Relaxed structures: amorphous Co87Hf7P6

A learned potential made each cell by melting and quenching, and DFT then relaxed it at 0 K.

A cell of the glass, with its volume free (Co86Hf7P6), relaxed in r2SCAN:
99
Lattice="10.4791 0 0 0 10.4791 0 0 0 10.4791" pbc="T T T"
Co 9.827 1.003 0.048
Co 5.517 6.1 0.21
Co 3.903 1.588 0.256
Co 8.736 9.17 0.26
Co 0.476 9.57 0.72
Co 7.65 0.577 0.757
Co 9.342 4.829 0.804
Co 6.111 2.204 1.009
Co 6.886 4.339 0.998
Co 4.335 3.86 1.097
Hf 7.804 6.817 1.207
Co 1.671 7.695 1.227
Co 2.969 9.818 1.16
Co 5.306 10.329 1.238
Co 3.31 6.02 1.625
P 0.059 6.356 1.736
Co 1.155 4.251 1.76
Co 5.154 7.901 1.835
Hf 1.717 1.716 1.892
Hf 9.183 2.69 2.297
Co 7.197 9.144 2.31
Co 9.329 10.451 2.384
Co 5.468 5.692 2.571
Co 4.381 1.727 2.704
Co 9.542 8.072 2.808
P 5.853 3.344 2.913
Co 3.143 8.257 2.924
Co 6.838 0.952 3.017
Co 1.09 9.543 2.972
Co 7.696 4.682 3.126
Co 3.499 4.145 3.215
Co 1.619 5.892 3.397
Co 5.083 9.899 3.512
Co 9.759 5.398 3.575
Co 2.922 0.176 3.741
Co 7.585 6.897 3.851
Co 1.083 3.543 3.985
Co 0.468 1.192 4.153
Co 3.688 6.431 4.201
Co 5.561 7.765 4.202
Co 8.66 1.011 4.486
P 2.978 2.275 4.47
Co 7.36 2.873 4.617
Co 1.126 7.783 4.599
Co 7.566 9.239 4.588
Co 9.854 9.512 4.708
Hf 5.617 4.98 5.049
Co 5.44 1.52 5.065
Co 9.664 3.111 5.132
Co 3.406 8.727 5.167
Co 9.353 7.259 5.276
Co 2.689 4.5 5.412
Co 8.223 5.057 5.522
Co 1.468 10.036 5.5
Co 0.277 5.315 5.751
Co 5.631 9.636 5.846
Co 3.51 0.519 6.112
Co 1.449 2.121 6.243
Co 2.342 6.614 6.191
Co 7.389 0.872 6.411
Co 4.727 7.192 6.374
Co 7.08 7.338 6.353
Co 9.924 0.687 6.545
Co 3.953 2.889 6.524
Co 6.349 3.177 6.721
Co 0.302 8.457 6.856
Co 8.501 9.217 6.892
Co 4.327 5.06 7.369
P 6.844 5.292 7.432
Co 9.128 6.297 7.49
Co 3.831 9.027 7.487
Co 5.315 1.066 7.579
Hf 8.826 3.212 7.568
Co 1.813 10.339 7.729
Hf 1.785 4.205 7.903
Co 6.329 9.352 8.024
Co 0.858 6.668 8.114
Co 3.077 1.769 8.339
Co 3.135 6.935 8.307
Co 0.37 1.671 8.398
Co 5.702 7 8.583
Co 8.125 0.588 8.731
Co 10.142 9.742 8.781
Co 8.038 7.898 8.857
Hf 5.475 3.506 9.146
P 9.93 5.056 9.174
Co 1.8 8.61 9.342
Co 7.707 5.281 9.421
Co 4.06 10.108 9.448
P 5.99 0.812 9.686
Co 3.612 5.288 9.73
Co 1.761 0.635 9.986
Co 10.092 7.347 10.043
Co 0.208 3.13 10.216
Co 2.493 3.293 10.231
Co 8.205 2.802 10.252
Co 1.389 5.616 10.336
Co 6.291 8.708 10.343
Co 3.836 7.822 10.36

A cell of the glass, with its volume free (Co88Hf7P6), relaxed in r2SCAN:
101
Lattice="10.5391 0 0 0 10.5391 0 0 0 10.5391" pbc="T T T"
Co 3.357 1.091 0.268
Hf 3.273 8.748 0.44
Co 5.42 7.012 0.612
Co 0.471 8.964 0.578
Hf 9.689 0.937 0.653
Co 5.625 4.637 0.654
Hf 1.054 4.743 0.752
P 6.272 9.055 0.915
Co 3.467 3.505 0.954
Co 1.365 2.201 1.125
Co 9.899 6.935 1.119
Co 8.627 5.005 1.168
Co 8.528 8.775 1.23
Co 5.422 2.059 1.314
Co 7.629 2.853 1.328
Co 7.187 0.478 1.525
Co 1.758 6.98 1.618
Co 1.753 10.416 1.986
Co 7.305 6.855 2.05
Co 4.609 10.333 2.132
Co 9.823 3.264 2.186
Hf 3.98 5.858 2.543
Co 3.201 1.746 2.573
P 6.627 4.642 2.589
Co 5.221 8.09 2.67
Co 9.723 10.01 2.761
Co 10.495 5.722 3.041
Co 0.605 8.275 3.046
Co 4.706 3.434 3.182
Co 0.426 1.477 3.321
Co 3.01 8.513 3.258
Co 8.532 1.364 3.361
Co 7.221 9.573 3.414
Hf 1.699 3.802 3.593
Co 8.913 7.815 3.635
Co 5.458 1.21 3.757
Co 8.319 5.392 3.816
Co 7.217 3.042 4.078
Co 1.928 6.529 4.072
Co 3.242 0.096 4.167
Co 6.643 7.219 4.298
Co 9.706 3.476 4.455
Co 1.055 10.131 4.49
Co 5.177 9.308 4.671
Co 5.884 4.965 4.834
Co 4.347 6.975 4.972
Co 9.077 10.085 5.048
Co 3.07 2.156 5.118
Co 3.567 4.618 5.119
Co 6.889 0.622 5.434
Co 10.448 5.437 5.429
Co 0.236 7.906 5.384
Co 5.384 2.802 5.51
Co 0.681 2.039 5.76
Co 8.652 6.805 5.833
Co 8.828 1.917 5.89
Co 7.26 8.856 5.872
Co 7.997 4.358 6.001
Hf 2.71 8.772 6.07
Co 4.492 0.474 6.23
Co 2.057 6.17 6.29
P 1.872 3.82 6.451
Co 6.435 6.427 6.49
Co 0.216 10.355 6.624
Co 5.071 8.228 7.005
Co 4.246 5.726 7.054
Co 2.234 0.761 7.225
Co 9.397 8.575 7.18
Co 6.336 1.904 7.443
Co 3.84 3.155 7.359
Co 10.353 4.091 7.412
Co 8.277 0.188 7.474
Co 6.143 4.224 7.528
Co 0.176 6.639 7.601
Co 6.077 10.163 7.85
Co 8.319 3.048 7.966
Co 8.231 5.73 7.963
Co 7.349 7.971 8.064
Co 10.198 1.601 8.168
Co 1.236 8.832 8.34
P 4.217 1.225 8.429
Co 2.04 5.148 8.446
Co 3.252 7.364 8.438
Co 3.564 9.725 8.533
Co 5.743 6.161 8.942
P 9.915 10.054 8.99
Hf 1.8 2.695 9.079
P 4.156 4.552 9.099
Co 5.473 8.475 9.391
Co 9.856 5.483 9.546
Co 9.553 7.901 9.472
Co 5.231 2.748 9.58
Co 7.448 1.645 9.723
Co 7.418 4.226 9.715
Co 7.741 9.726 9.736
Co 1.438 0.21 9.792
Co 1.273 6.983 9.812
Co 9.66 3.24 10.012
Co 5.45 0.241 10.179
Co 7.704 6.718 10.198
Co 3.393 5.991 10.491

A cell of the glass, with its volume free (Co86Hf7P6), relaxed in r2SCAN:
99
Lattice="10.4702 0 0 0 10.4702 0 0 0 10.4702" pbc="T T T"
Co 3.616 2.319 0.194
Co 7.413 7.374 0.244
Co 0.746 2.062 0.347
Co 3.493 6.062 0.509
Co 4.218 10.029 0.468
Co 5.071 7.857 0.691
Co 9.134 0.836 0.793
Co 0.943 6.305 0.847
Hf 7.362 2.817 0.871
Co 9.777 4.34 0.939
Co 6.952 10.084 1.025
Co 2.635 8.193 1.135
Co 5.802 5.538 1.218
Co 1.839 4.016 1.279
Co 9.242 8.863 1.513
P 7.823 5.226 1.676
Co 0.693 10.405 1.707
Co 4.045 3.92 2.078
Co 2.468 1.772 2.185
Co 9.286 6.679 2.184
Hf 5.096 1.155 2.325
Co 6.848 7.973 2.333
Co 2.633 5.907 2.68
Co 4.655 8.887 2.677
Hf 10.317 2.305 2.815
Co 2.635 9.985 2.879
P 8.884 10.437 2.875
Co 7.663 1.69 3.037
Co 0.487 5.086 2.978
Co 4.861 6.497 3.077
Co 8.789 4.247 3.345
Hf 1.017 7.852 3.355
Co 6.676 9.97 3.634
Hf 6.194 3.867 3.651
Co 7.35 6.279 3.734
Co 1.928 3.544 3.833
Co 8.565 8.443 3.946
Co 4.019 2.431 4.203
Co 0.227 10.192 4.164
Co 2.165 1.146 4.545
Co 3.707 4.916 4.483
Co 9.653 6.324 4.53
Co 4.333 10.117 4.614
Co 5.834 7.963 4.677
Co 3.487 7.382 4.938
Co 6.204 1.404 4.999
Co 8.485 2.663 5.071
Co 8.527 0.278 5.181
Co 1.62 5.738 5.187
Co 10.437 4.125 5.406
Co 0.186 1.798 5.477
P 8.04 4.938 5.477
Co 5.754 5.693 5.493
Co 2.046 9.464 5.505
Co 10.016 8.393 5.755
P 4.637 3.607 5.984
Co 7.772 7.296 6.024
Co 6.358 9.717 6.084
Co 2.363 3.257 6.175
Co 4.178 1.195 6.321
Co 6.699 3.248 6.446
Co 1.667 7.497 6.725
Co 9.92 6.236 6.825
Co 10.45 10.344 6.768
Co 3.973 9.187 6.918
Co 1.982 0.937 7.009
Co 5.626 7.515 7.098
Co 8.599 1.566 7.212
Hf 3.674 5.783 7.329
Co 8.33 9.455 7.365
Co 8.787 4.178 7.489
Co 6.195 1.024 7.576
Co 0.269 2.701 7.568
Co 1.222 4.898 7.567
Co 6.51 5.246 7.694
Co 4.479 2.898 8.105
Co 10.216 8.14 8.199
Co 1.828 9.394 8.225
Co 8.005 7.057 8.379
Co 3.87 0.43 8.635
Co 6.953 3.039 8.715
Co 2.193 2.263 8.83
Co 10.419 0.511 9.02
Hf 6.134 9.204 9.032
Co 1.735 6.81 9.117
Co 3.666 8.14 9.135
Co 9.937 5.606 9.15
Co 7.86 0.884 9.31
Co 2.955 4.469 9.418
Co 5.565 6.454 9.368
Co 9.3 2.801 9.461
P 0.829 4.022 9.688
Co 8.743 9.301 9.739
Co 7.691 5.056 9.815
Co 5.604 1.363 9.949
Co 5.209 4.052 10.025
Co 2.152 0.234 10.329
P 9.621 7.296 10.389
Co 0.763 8.84 10.365

A cell of the glass, with its volume free (Co88Hf7P6), relaxed in r2SCAN:
101
Lattice="10.5354 0 0 0 10.5354 0 0 0 10.5354" pbc="T T T"
P 8.961 0.374 0.004
Co 8.857 2.598 0.173
Co 3.107 3.792 0.243
Co 9.647 6.065 0.309
Co 5.382 7.852 0.269
Co 0.443 3.828 0.608
Co 1.779 9.634 0.645
Co 4.686 1.727 0.684
Co 0.341 1.275 1.003
Co 4.047 5.922 0.963
Co 7.225 0.748 1.205
Co 6.652 5.76 1.184
P 5.472 10.027 1.392
Co 6.719 3.03 1.51
Co 7.397 8.557 1.532
Co 1.646 7.045 1.57
Co 8.713 4.332 1.718
Co 9.907 7.877 1.741
Co 2.319 2.337 1.79
Co 9.339 10.12 2.131
Co 3.256 0.283 2.152
Co 2.215 4.703 2.218
Co 3.485 8.378 2.175
Co 4.474 3.685 2.331
Co 8.989 2.004 2.61
Co 0.025 5.675 2.607
Co 5.62 7.319 2.609
Co 0.987 9.269 2.717
Co 0.388 3.185 2.855
Co 5.42 1.329 2.982
Co 8.123 6.448 3.026
P 7.451 0.135 3.211
Co 6.584 4.571 3.257
Co 3.595 6.22 3.301
Co 0.852 0.925 3.361
Co 5.211 9.495 3.57
Co 3.056 2.385 3.972
Co 8.957 4.163 3.975
Co 1.769 7.47 4.029
Co 9.766 8.201 4.043
Co 7.477 8.587 3.992
Co 2.735 9.85 4.178
Co 7.356 2.176 4.297
Co 9.218 0.26 4.58
Co 6.096 6.444 4.596
P 5.174 2.622 4.748
Co 4.416 4.695 4.659
P 9.731 6.094 4.661
Hf 1.381 4.604 4.825
Co 4.112 7.936 4.96
Co 6.64 0.088 5.234
Co 9.822 2.449 5.183
Co 0.617 9.643 5.242
Co 1.595 1.46 5.518
Hf 7.099 4.192 5.839
Co 8.059 6.912 5.926
Co 6.165 8.446 5.945
Hf 4.119 0.313 6.032
Co 0.536 7.151 6.047
Co 3.04 6.261 6.202
Co 2.418 8.72 6.337
Co 8.773 9.134 6.264
Co 9.652 4.855 6.481
Co 8.158 1.235 6.595
Hf 3.543 3.533 6.722
Co 5.939 2.044 6.81
Co 5.441 6.094 6.835
Co 10.382 0.698 6.968
Co 0.542 3.026 7.066
Co 1.334 5.183 7.518
Co 6.48 10.187 7.5
Co 0.367 9.04 7.579
Co 2.09 1.223 7.839
Co 8.545 3.072 7.891
Co 7.698 5.472 7.901
Co 7.224 7.912 8.123
Hf 4.551 8.213 8.053
Co 5.855 4.024 8.202
Co 1.978 7.268 8.174
Hf 9.719 6.937 8.264
Co 8.688 10.211 8.365
Co 4.542 0.434 8.607
Co 2.437 9.607 8.666
Co 3.587 5.408 8.783
Co 4.127 2.614 8.974
Co 1.823 3.437 8.98
Co 10.034 4.409 9.009
Co 10.534 2.024 9.171
Hf 6.75 1.781 9.345
Co 5.742 6.104 9.326
Co 0.367 10.355 9.482
Co 6.562 9.682 9.839
Co 7.77 4.511 9.981
Co 1.532 5.647 10.075
Co 0.694 7.989 10.1
Co 2.451 1.24 10.202
P 7.608 7.062 10.187
Co 3.069 7.62 10.235
Co 8.996 8.703 10.167
Co 5.353 4.068 10.529
Co 3.971 9.808 10.467
